Relaxed structures: amorphous Ge10Te70S20

A learned potential made each cell by melting and quenching, and DFT then relaxed it at 0 K.

A cell of the glass, with its volume free (10 Ge, 20 S and 70 Te atoms), relaxed in r2SCAN+rVV10:
100
Lattice="15.0644 0 0 0 15.0644 0 0 0 15.0644" pbc="T T T"
Te 11.764 9.794 0.542
Te 5.491 0.062 0.926
S 5.406 4.604 0.982
Te 14.538 9.301 1.021
Te 9.209 0.359 1.117
Te 9.716 3.98 1.149
Te 13.093 1.616 1.273
Te 5.067 8.628 1.449
S 1.978 5.824 1.493
Te 11.376 6.19 1.504
Te 7.284 11.286 1.467
Te 1.086 13.835 1.639
Te 2.458 9.832 1.762
Ge 4.13 6.251 1.897
Te 12.208 12.785 2.084
Te 7.634 7.006 2.349
Te 2.537 2.335 2.608
Te 13.6 4.366 2.561
Te 9.005 9.297 3.22
Te 11.152 0.91 3.361
Te 3.246 14.85 3.372
Te 14.529 12.78 3.741
Te 7.792 13.17 3.654
Te 9.808 3.338 3.784
Te 0.127 2.401 3.932
S 4.218 5.864 4.112
Te 4.93 11.758 4.113
Te 10.545 11.986 4.277
Te 14.309 9.305 4.365
Te 6.114 1.66 4.455
Te 2.552 10.134 4.529
Ge 6.241 6.697 4.563
Te 10.487 7.306 4.704
Te 13.66 6.581 4.871
Te 8.229 0.269 5.733
S 7.298 5.179 5.889
Te 1.154 5.944 5.862
S 6.436 8.324 6.138
Te 12.755 10.817 6.052
Ge 5.765 10.499 6.221
Te 1.016 14.024 6.316
Te 5.713 3.468 6.481
S 13.463 3.109 6.841
Te 12.201 0.145 7.224
Te 10.577 8.621 7.214
S 7.54 11.414 7.22
Te 3.594 13.56 7.35
Te 10.417 13.147 7.371
S 10.404 4.674 7.505
Ge 0.045 4.482 7.673
Te 3.648 10.588 7.798
Te 3.999 7.548 8.234
Te 6.762 0.566 8.348
Te 1.685 2.603 8.42
Ge 12.247 3.953 8.522
S 8.718 7.662 8.582
Te 14.2 13.729 8.583
Te 0.27 9.411 8.707
Te 6.572 12.87 9.014
S 13.752 5.473 9.197
Ge 9.347 5.645 9.217
S 7.552 4.378 9.765
Te 3.557 3.899 9.946
Te 1.712 7.321 9.866
Te 12.315 9.106 9.885
Te 2.849 14.518 9.881
S 11.674 2.436 10.071
Te 9.74 13.163 10.139
Te 5.732 7.479 10.433
Te 0.642 11.554 10.446
Te 5.357 0.104 10.879
S 10.676 5.9 11.005
Te 6.49 10.026 11.042
Te 12.242 13.581 11.155
Ge 11.123 3.825 11.743
Te 3.932 10.96 11.657
Te 1.527 2.902 11.77
Te 10.335 9.701 11.876
Te 13.127 10.881 11.909
Ge 7.626 4.278 11.998
S 9.267 2.981 12.745
S 5.697 3.343 12.695
Te 0.441 14.321 12.764
S 7.632 12.979 13.072
Te 13.965 1.794 13.157
S 7.375 6.204 13.176
Te 14.941 6.308 13.238
S 12.625 4.051 13.306
S 3.761 6.532 13.357
Te 0.622 8.941 13.54
Te 7.37 0.231 13.859
Ge 5.469 5.221 13.904
Te 10.998 7.705 13.943
S 2.423 3.206 14.028
Te 3.674 11.848 14.214
Te 3.33 14.631 14.182
Te 11.4 0.517 14.343
Ge 2.061 5.4 14.328
Te 14.629 12.383 14.496
Te 9.152 11.816 14.563

A cell of the glass, with its volume free (10 Ge, 20 S and 70 Te atoms), relaxed in r2SCAN+rVV10:
100
Lattice="14.9291 0 0 0 14.9291 0 0 0 14.9291" pbc="T T T"
S 11.936 3.522 0.225
Te 3.833 11.559 0.28
Te 8.177 12.197 0.401
S 8.922 1.234 0.482
S 5.353 0.118 0.583
S 6.298 3.562 0.639
Te 9.915 4.917 0.807
Te 4.136 6.543 0.778
Te 1.262 4.187 1.316
Te 13.424 9.723 1.817
Te 10.144 9.993 1.822
Te 13.311 12.606 1.822
Te 13.543 6.658 2.2
Te 7.659 6.495 2.34
Te 1.353 9.677 2.41
Te 10.796 12.373 2.935
Te 7.311 12.475 3.13
Te 13.664 2.039 3.209
Te 3.986 12.879 3.353
Te 6.903 9.771 3.549
Te 1.222 12.797 3.537
Te 10.054 6.906 3.623
Te 1.028 7.125 3.571
Te 10.826 3.774 3.652
Te 1.369 0.99 3.87
Te 10.718 1.006 4.14
Te 7.788 0.942 4.185
Te 7.566 3.678 4.155
Te 4.575 3.546 4.256
Te 4.243 9.936 4.45
Te 4.4 7.011 4.874
Te 14.254 4.124 5.075
Te 4.338 1.032 5.286
Te 1.888 3.096 5.714
Te 13.13 13.541 6.126
Te 9.304 7.161 6.346
Te 6.942 12.74 6.442
Te 2.395 12.778 6.423
Te 10.013 9.935 6.501
Te 9.695 13.11 6.534
Te 12.925 9.411 6.57
Te 1.012 8.762 6.659
Te 9.188 3.711 6.987
Te 12.604 1.415 7.14
Te 12.306 6.623 7.217
Te 0.318 6.033 7.518
Te 6.991 10.105 7.492
Te 4.106 6.601 7.636
Te 0.027 12.673 7.997
Te 0.062 0.968 8.543
Te 4.1 9.762 8.556
Te 11.488 3.851 8.652
Te 6.646 6.773 8.844
Te 4.053 12.612 8.841
Te 9.985 14.75 8.843
Te 7.199 3.951 8.864
S 1.589 9.424 8.898
Te 7.271 0.424 9.181
Te 3.901 0.978 9.235
Te 14.762 3.609 9.421
Te 13.58 8.91 10.15
Te 10.338 9.337 10.056
S 12.798 11.233 10.07
Te 7.521 10.435 10.225
S 9.476 7.071 10.459
Te 2.448 3.502 10.576
Te 2.133 12.328 10.942
Te 3.79 6.955 11.121
Te 2.251 0.297 11.339
S 12.894 14.254 11.329
Ge 7.201 14.755 11.721
Te 1.298 5.929 11.794
Te 5.303 4.745 11.857
S 12.292 5.364 11.877
S 10.461 2.222 11.957
Ge 12.99 12.167 12.109
S 5.655 13.237 12.233
Ge 10.383 6.432 12.437
S 9.15 13.934 12.433
S 6.752 1.864 12.519
S 14.045 2.444 12.692
Te 14.819 8.998 12.681
Ge 10.187 9.893 12.683
Ge 12.053 3.436 12.977
S 8.064 10.343 12.968
Te 4.174 9.749 13.131
Ge 13.547 0.338 13.224
S 8.898 5.166 13.446
Te 0.303 11.823 13.411
S 11.382 11.581 13.541
Ge 10.065 0.722 13.555
S 11.032 8.112 13.748
S 0.473 14.479 14.056
Te 2.521 2.657 14.419
Ge 4.537 4.325 14.374
Te 6.014 8.108 14.39
Ge 5.824 13.082 14.493
S 11.869 0 14.668
Ge 6.831 1.583 14.723
Te 0.054 6.228 14.67

A cell of the glass, with its volume free (10 Ge, 20 S and 70 Te atoms), relaxed in r2SCAN+rVV10:
100
Lattice="14.9936 0 0 0 14.9936 0 0 0 14.9936" pbc="T T T"
S 11.936 3.956 0.024
Ge 12.775 6.059 0.14
Te 14.46 9.749 0.348
Te 2.26 9.57 0.526
Te 8.86 7.421 0.629
S 3.019 4.597 0.651
S 14.782 6.112 1.255
Te 7.3 5.121 1.354
Te 11.325 7.463 1.826
Te 5.578 9.566 1.769
Te 7.803 13.529 1.808
Te 14.786 2.119 1.918
Te 13.028 14.83 1.906
Te 11.339 11.968 2.07
Te 2.374 1.005 2.328
Te 1.964 11.488 2.57
Te 4.688 12.095 2.59
Te 10.985 1.539 2.751
Te 5.745 0.973 2.881
Te 9.46 10.093 3.479
Te 8.479 4.125 3.58
Te 13.49 11.712 3.797
Te 4.245 3.08 3.949
Te 13.746 8.964 4.048
Te 1.986 6.646 4.144
Te 13.165 4.925 4.165
Te 1.692 14.19 4.437
Te 4.342 8.012 4.506
Te 7.782 14.132 4.519
S 8.094 8.061 4.646
Te 14.785 2.786 4.946
Te 10.237 0.703 5.232
Te 6.269 4.597 5.299
Te 9.228 11.832 5.687
Te 11.701 8.756 5.898
Te 3.926 14.167 6.127
Te 11.348 5.065 6.273
Te 6.002 10.961 6.419
Ge 7.453 8.803 6.585
Te 3.023 1.928 6.722
Te 13.146 12.92 6.681
Te 1.553 6.103 6.81
Te 3.625 9.52 6.831
Te 6.458 1.97 7.008
Te 0.538 11.521 6.989
Te 11.859 2.492 7.533
Te 3.752 4.669 7.54
Te 14.509 3.246 7.738
Te 13.138 7.213 7.687
S 6.455 7.14 7.786
S 8.474 2.947 7.944
Te 8.783 14.099 7.971
S 9.149 9.124 8.11
Te 0.041 9.299 8.626
Te 6.118 14.696 8.742
Te 13.004 14.821 8.803
Ge 8.164 7.432 9.184
S 9.718 5.868 9.362
Te 3.642 11.587 9.39
Te 3.402 1.433 9.521
Te 10.011 11.947 9.609
Te 1.796 14.334 10.136
Te 9.112 2.03 10.194
S 0.482 5.802 10.371
S 3.887 7.255 10.417
S 6.411 4.615 10.542
Te 6.064 11.346 10.746
Ge 8.655 4.51 10.823
Te 11.478 9.572 10.835
Te 11.59 13.685 10.996
S 12.469 3.921 11.18
Te 14.14 10.677 11.205
S 7.457 7.992 11.253
Te 14.771 0.665 11.473
Ge 5.781 6.543 11.462
Ge 2.397 6.046 11.56
Te 2.186 10.813 11.641
S 3.287 4.038 11.997
Ge 14.05 5.208 12.041
Te 5.208 0.742 12.649
S 10.405 1.669 12.739
S 9.347 5.195 12.841
Ge 11.051 3.758 12.973
Te 7.886 13.884 12.982
S 13.069 6.939 13.083
Te 4.764 10.419 13.057
S 1.778 7.191 13.372
Te 10.461 9.84 13.357
S 0.15 3.9 13.478
S 5.429 6.526 13.68
Te 13.848 11.96 13.826
Te 10.375 12.597 13.77
Te 1.186 0.814 13.889
Ge 4.44 4.498 13.863
Te 1.915 13.194 14.207
Te 6.341 2.755 14.272
Te 7.197 10.22 14.581
Te 4.62 13.769 14.583
Ge 1.214 5.46 14.663
Te 9.062 0.544 14.898

A cell of the glass, with its volume free (10 Ge, 20 S and 70 Te atoms), relaxed in r2SCAN+rVV10:
100
Lattice="15.0661 0 0 0 15.0661 0 0 0 15.0661" pbc="T T T"
Te 6.057 10.367 0.056
Te 6.265 5.96 0.244
Te 3.632 6.661 0.23
Te 1.772 1.991 0.459
Te 11.417 9.948 0.731
Te 6.092 3.214 0.819
Te 2.505 10.686 0.803
Te 9.973 1.653 1.326
Te 14.872 5.207 1.26
Te 6.953 14.736 1.271
S 8.069 9.311 1.748
Te 1.466 13.12 1.697
Te 13.222 13.704 1.722
Te 12.561 2.525 1.847
Te 13.869 9.348 1.827
Te 10.332 6.729 1.902
Te 8.676 12.799 2.218
Te 3.744 3.146 2.252
S 1.899 9.583 2.873
S 4.911 8.001 3.072
Te 10.777 14.387 3.115
Te 1.452 5.277 3.492
Ge 7.063 8.518 3.48
S 5.033 11.613 3.504
Te 12.327 6.564 3.72
Te 0.456 0.597 4.024
Ge 3.856 9.747 3.961
Te 12.439 3.776 4.333
Te 9.346 2.979 4.373
S 8.068 6.697 4.38
Te 10.39 10.438 4.361
Te 13.024 11.258 4.504
Te 6.756 1.943 4.666
S 4.093 14.861 4.713
Te 5.234 4.306 4.763
S 1.643 12.096 5.304
Ge 5.26 13.024 5.259
S 7.15 9.764 5.371
S 7.414 13.674 5.374
Ge 2.076 14.317 5.554
Te 0.386 6.624 5.711
Te 13.401 0.845 5.973
S 3.449 9.148 6.067
Te 3.086 3.355 6.201
Ge 7.798 7.827 6.301
Te 13.686 9.601 6.787
Te 9.213 4.26 6.919
Ge 2.915 11.149 6.864
S 10.375 14.177 6.874
Ge 10.14 10.235 6.964
Te 13.657 5.153 7.245
S 6.208 6.598 7.275
S 4.711 12.407 7.303
Ge 8.341 13.39 7.433
S 9.61 8.096 7.573
Te 14.182 13.781 7.603
Te 7.299 2.447 7.808
Te 15.05 2.867 8.009
S 12.013 10.855 8.016
S 8.43 11.248 8.062
Te 1.63 14.821 8.101
Te 10.903 1.061 8.256
Te 4.199 3.748 8.786
S 1.995 10.867 8.875
Ge 5.598 7.58 9.176
S 5.55 9.824 9.197
S 7.538 14.471 9.203
S 3.359 7.317 9.271
Te 14.574 8.552 9.66
Te 1.583 4.392 9.889
Ge 3.453 9.478 9.899
Te 12.128 7.475 10.152
Te 12.378 14.978 10.323
Te 7.983 2.725 10.555
Te 10.984 3.982 10.589
Te 6.367 12.814 10.621
Te 3.707 14.876 10.844
Te 7.017 6.98 11.248
Te 14.435 11.43 11.176
Te 1.003 0.473 11.38
Te 8.303 10.859 11.364
Te 11.669 11.238 11.467
Te 6.006 4.44 11.621
Te 13.457 5.003 11.61
Te 11.149 1.725 12.263
Te 2.78 9.642 12.38
Te 1.891 3.271 12.713
Te 2.915 6.018 12.728
Te 11.517 8.737 12.689
Te 4.944 1.253 12.937
Te 13.872 2.504 12.996
Te 14.624 13.708 12.997
Te 4.451 11.801 13.155
Te 6.906 14.187 13.519
Te 8.409 11.454 14.058
Te 9.424 3.827 14.355
Te 11.425 5.702 14.585
Te 12.108 12.492 14.577
Te 0.027 7.611 14.999
Te 3.111 14.697 14.965

A cell of the glass, with its volume free (10 Ge, 20 S and 70 Te atoms), relaxed in r2SCAN+rVV10:
100
Lattice="15.0112 0 0 0 15.0112 0 0 0 15.0112" pbc="T T T"
Te 4.308 7.264 0.052
Te 12.617 7.773 0.134
Ge 8.813 2.577 0.171
Te 7.145 10.809 0.166
Te 10.972 11.849 0.436
S 7.456 4.326 0.487
Te 0.618 13.543 0.569
Te 3.316 0.886 0.938
Te 9.285 9.181 0.889
Te 12.057 14.45 0.864
Te 12.152 3.4 1.085
Te 14.958 6.583 1.061
Te 8.193 13.218 1.199
Te 2.109 11.269 1.408
Te 3.176 5.305 1.695
S 5.545 0.918 1.878
S 9.16 1.5 2.1
S 10.652 4.861 2.381
Te 4.539 12.209 2.57
S 6.914 7.327 2.823
S 3.291 8.213 2.964
Te 0.918 2.351 3.231
Ge 9.354 3.34 3.38
Te 11.886 10.591 3.413
Te 12.395 14.365 3.562
S 7.194 3.791 3.686
Te 9.205 9.888 3.669
Te 0.301 7.316 3.767
Te 0.342 11.064 3.754
Te 0.163 13.897 3.866
Ge 5.089 0.696 4.053
Ge 5.118 7.953 4.061
Te 7.677 13.071 4.055
Te 13.528 3.218 4.396
Ge 7.164 5.857 4.477
Te 3.528 13.653 4.712
S 7.17 0.34 4.812
Te 12.782 6.81 4.83
S 4.495 2.7 4.947
S 5.857 9.799 5.158
Ge 2.315 2.552 5.447
S 10.214 2.735 5.377
S 5.222 6.207 5.504
S 9.021 6.274 5.681
Te 12.54 9.38 5.884
Te 9.788 11.056 6.644
Ge 9.308 4.308 6.716
Te 13.888 2.155 6.941
Te 1.336 4.58 6.851
Te 12.469 14.714 6.94
Te 1.088 10.88 7.042
Te 2.217 0.54 7.14
Te 1.381 8.106 7.055
Te 4.634 9.542 7.215
Te 7.449 12.43 7.321
S 7.402 3.371 7.429
Te 4.811 0.999 8.076
S 10.975 4.672 8.157
Te 13.969 7.377 8.192
Te 8.41 14.846 8.361
Te 14.453 13.497 8.555
Te 6.458 8.213 8.764
Te 4.299 12.371 9.012
Te 4.511 5.895 9.07
Te 9.813 9.478 9.107
Te 2.277 3.924 9.325
Ge 6.598 4.378 9.291
Te 12.191 10.916 9.419
Te 10.645 14.002 9.654
Te 0.114 0.878 9.821
Te 1.962 10.917 9.771
Ge 10.062 4.698 10.209
S 8.094 5.812 10.211
Te 14.063 9.099 10.418
Te 4.052 14.784 10.416
S 6.076 2.707 10.727
S 9.663 2.571 10.805
Te 13.75 4.119 10.826
Te 6.517 10.871 10.899
Te 1.757 6.812 11.623
Te 11.687 5.953 11.787
Te 13.08 0.915 11.894
Ge 7.837 2.909 12.099
Te 10.151 8.593 12.063
Te 7.186 13.3 12.116
Te 9.878 12.847 12.183
Te 3.908 9.928 12.397
Te 13.366 13.123 12.381
Te 4.42 6.029 12.654
Te 7.474 8.73 12.668
Te 0.56 4.185 12.93
Te 1.143 12.958 12.866
Te 7.772 5.252 13.278
Te 1.28 8.922 13.324
S 7.711 1.307 13.656
Te 4.064 12.122 14.005
Te 14.536 1.707 14.162
S 10.728 3.135 14.165
Te 13.336 10.383 14.502
Te 3.412 3.379 14.641

A cell of the glass, with its volume free (10 Ge, 20 S and 70 Te atoms), relaxed in r2SCAN+rVV10:
100
Lattice="15.0059 0 0 0 15.0059 0 0 0 15.0059" pbc="T T T"
Te 6.949 3.315 0.12
Ge 3.268 5.39 0.475
Te 12.122 10.797 0.704
Te 6.202 13.367 0.729
Te 12.519 0.134 0.91
Ge 0.833 2.917 0.897
S 1.859 7.043 0.991
S 0.95 0.656 1.139
Te 11.1 4.376 1.095
Te 5.4 8.967 1.202
Te 14.302 12.372 1.48
Te 10.269 13.26 1.733
Te 1.088 10.228 1.908
Te 8.524 4.481 2.198
Te 7.832 11.711 2.226
S 4.583 5.209 2.282
Te 13.182 6.727 2.304
S 4.096 1.767 2.577
Te 9.489 0.921 2.727
Ge 2.289 0.493 2.904
S 1.066 3.93 2.9
Ge 3.269 3.706 3.262
S 2.895 13.397 3.339
Te 9.917 8.339 3.435
Te 7.319 7.282 3.555
Te 14.681 8.768 3.692
Te 11.871 2.684 3.762
S 1.135 0.877 4.799
Te 13.129 14.592 4.837
Te 10.76 13.041 4.94
S 6.599 9.153 5.03
Te 8.101 0.827 5.108
Te 2.78 8.136 5.05
S 12.646 4.632 5.199
S 11.61 10.862 5.208
Ge 1.671 13.722 5.22
S 3.446 4.328 5.384
S 4.812 0.799 5.493
Te 9.05 10.003 5.541
Te 14.599 12.247 5.608
Te 6.859 5.022 5.746
Te 9.649 4.747 5.786
Te 6.438 12.533 6.443
Ge 4.294 2.667 6.635
Te 14.463 3.907 6.575
Te 10.206 1.474 6.865
Te 4.958 7.666 6.864
Te 0.737 7.358 7.091
S 2.666 13.385 7.2
Ge 4.719 14.325 7.153
Te 10.499 7.112 7.35
Te 1.431 10.074 7.468
S 6.04 3.513 7.688
S 2.475 2.171 7.796
Te 10.173 13.777 7.93
Te 13.367 1.738 8.052
Te 5.067 10.835 8.17
Te 12.235 9.524 8.643
Te 3.241 6.464 8.796
Te 7.914 7.057 8.904
Te 12.661 13.578 8.987
S 5.192 0.071 9.192
Te 11.482 5.485 9.443
Te 8.791 4.222 9.547
Te 13.971 7.144 9.547
Ge 3.298 1.228 9.651
Te 0.115 10.937 9.772
Te 0.53 4.536 9.938
Te 7.281 10.391 9.927
Te 1.134 14.805 10.055
Te 9.987 1.61 10.333
Te 13.364 2.987 10.597
Te 5.631 6.469 10.558
Te 11.185 11.259 10.601
Te 2.504 11.572 11.182
Te 3.673 3.11 11.33
Te 5.503 9.111 11.542
Te 9.651 9.088 11.799
Te 1.009 7.966 12.152
Te 7.94 4.44 12.359
Te 5.909 1.765 12.459
Te 0.743 0.212 12.655
Te 9.701 13.471 12.843
Te 10.084 2.56 12.921
Te 6.216 12.424 13.087
Te 4.292 14.506 13.1
Te 12.089 14.88 13.225
Te 14.866 5.509 13.351
Te 1.202 12.388 13.415
S 4.266 6.292 13.724
Te 13.719 9.491 13.685
Te 10.819 6.319 13.939
Ge 2.713 7.94 14.106
Te 8.9 10.371 14.222
Te 8.285 0.71 14.293
S 3.857 9.828 14.529
S 2.654 3.395 14.71
Ge 13.213 7.12 14.684
S 13.988 3.356 14.828
Te 7.579 7.971 14.838
